Relaxed structures: Immm Sr2PdO3(001) on Fd-3m Ge(111)

2 cells of Sr2PdO3(001) on 2 of Ge(111), with [010] along [10-1]; the film is strained by +0.2% and −1.5% in the plane and +0.6% along its normal. The learned potential PET-MAD placed the film on the substrate, for up to three pairs of terminations. DFT then relaxed up to 6 Å on each side of the interface, with the rest of the substrate held and the rest of the film rigid, and the same atoms of each slab alone.

The interface (28 Ge, 2 H, 24 O, 8 Pd and 16 Sr atoms), relaxed in r2SCAN+rVV10:
78
Lattice="4.0008 0 0 0 6.9296 0 0 0 61.44" pbc="T T F"
H 2.011 1.156 6.801
H 0.011 4.621 6.801
Ge 2.009 1.157 8.342
Ge 0.009 4.622 8.342
Ge 0.008 2.312 9.121
Ge 2.008 5.776 9.121
Ge 0.007 2.311 11.566
Ge 2.008 5.775 11.566
Ge 0.007 0.001 12.389
Ge 2.007 3.465 12.389
Ge 0 0 14.838
Ge 2 3.465 14.838
Ge 2 1.155 15.654
Ge 0 4.62 15.654
Ge 2 1.155 18.104
Ge 0 4.62 18.104
Ge 0 2.31 18.921
Ge 2 5.775 18.921
Ge 0 2.31 21.371
Ge 2 5.775 21.371
Ge 0 0 22.188
Ge 2 3.465 22.188
Ge 0.001 0.007 24.618
Ge 2.002 3.471 24.676
Ge 2.002 1.131 25.427
Ge 0.002 4.652 25.479
Ge 2.002 1.195 27.875
Ge 0.003 4.619 27.957
Ge 0.001 2.295 28.669
Ge 2.004 5.812 28.836
O 2.004 5.855 30.697
Sr 0.011 0.721 31.373
O 2.01 2.374 31.403
Sr 0.01 4.021 31.369
O 0.009 5.814 33.116
O 0.01 2.398 33.316
Pd 2.009 5.883 33.278
Pd 2.01 2.36 33.393
Sr 0.011 0.658 35.209
Sr 0.01 4.118 35.196
O 2.011 5.861 35.345
O 2.011 2.381 35.45
O 0.011 0.679 37.686
O 0.011 4.144 37.686
Sr 2.012 2.372 37.846
Sr 2.012 5.837 37.846
Pd 0.008 0.71 39.739
Pd 0.008 4.175 39.739
O 2.007 0.556 39.752
O 2.007 4.021 39.752
Sr 2.01 2.371 41.638
Sr 2.01 5.836 41.638
O 0.011 0.68 41.797
O 0.011 4.145 41.797
O 2.011 2.412 44.115
O 2.011 5.876 44.115
Sr 0.011 0.64 44.275
Sr 0.011 4.104 44.275
O 0.007 2.288 46.181
Pd 2.009 2.443 46.168
O 0.007 5.753 46.181
Pd 2.009 5.908 46.168
Sr 0.01 0.639 48.067
Sr 0.01 4.104 48.067
O 2.011 2.412 48.226
O 2.011 5.877 48.226
O 0.012 0.678 50.527
O 0.012 4.142 50.527
Sr 2.009 2.372 50.697
Sr 2.009 5.837 50.697
O 2.01 0.558 52.643
Pd 0.01 0.701 52.579
O 2.01 4.023 52.643
Pd 0.01 4.165 52.579
Sr 2.011 2.37 54.484
Sr 2.011 5.835 54.484
O 0.011 0.681 54.618
O 0.011 4.146 54.618

The strained slab of Immm Sr2PdO3(001) alone (24 O, 8 Pd and 16 Sr atoms), relaxed in r2SCAN+rVV10:
48
Lattice="4.0008 0 0 0 6.9296 0 0 0 38.4" pbc="T T F"
O 2.015 2.431 7.529
O 2.015 5.896 7.529
Sr 0.016 0.657 7.691
Sr 0.013 4.122 7.69
O 0.014 2.313 9.532
O 0.015 5.779 9.532
Pd 2.015 2.452 9.571
Pd 2.015 5.916 9.571
Sr 0.015 0.663 11.466
Sr 0.014 4.128 11.466
O 2.015 2.432 11.632
O 2.015 5.896 11.632
O 0.015 0.699 13.929
O 0.015 4.164 13.929
Sr 2.016 2.392 14.089
Sr 2.016 5.857 14.089
O 2.011 0.576 15.994
Pd 0.012 0.73 15.982
O 2.011 4.041 15.994
Pd 0.012 4.195 15.982
Sr 2.014 2.391 17.881
Sr 2.014 5.856 17.881
O 0.015 0.7 18.04
O 0.015 4.165 18.04
O 2.015 2.432 20.358
O 2.015 5.896 20.358
Sr 0.015 0.66 20.518
Sr 0.015 4.125 20.518
O 0.01 2.308 22.423
Pd 2.013 2.463 22.411
O 0.01 5.773 22.423
Pd 2.013 5.928 22.411
Sr 0.013 0.659 24.31
Sr 0.013 4.124 24.31
O 2.015 2.433 24.469
O 2.015 5.897 24.469
O 0.016 0.698 26.77
O 0.016 4.162 26.77
Sr 2.013 2.392 26.94
Sr 2.013 5.856 26.94
Pd 0.014 0.721 28.821
Pd 0.014 4.185 28.821
O 2.014 0.578 28.886
O 2.014 4.043 28.886
Sr 2.015 2.39 30.727
Sr 2.015 5.855 30.727
O 0.015 0.701 30.86
O 0.015 4.166 30.86
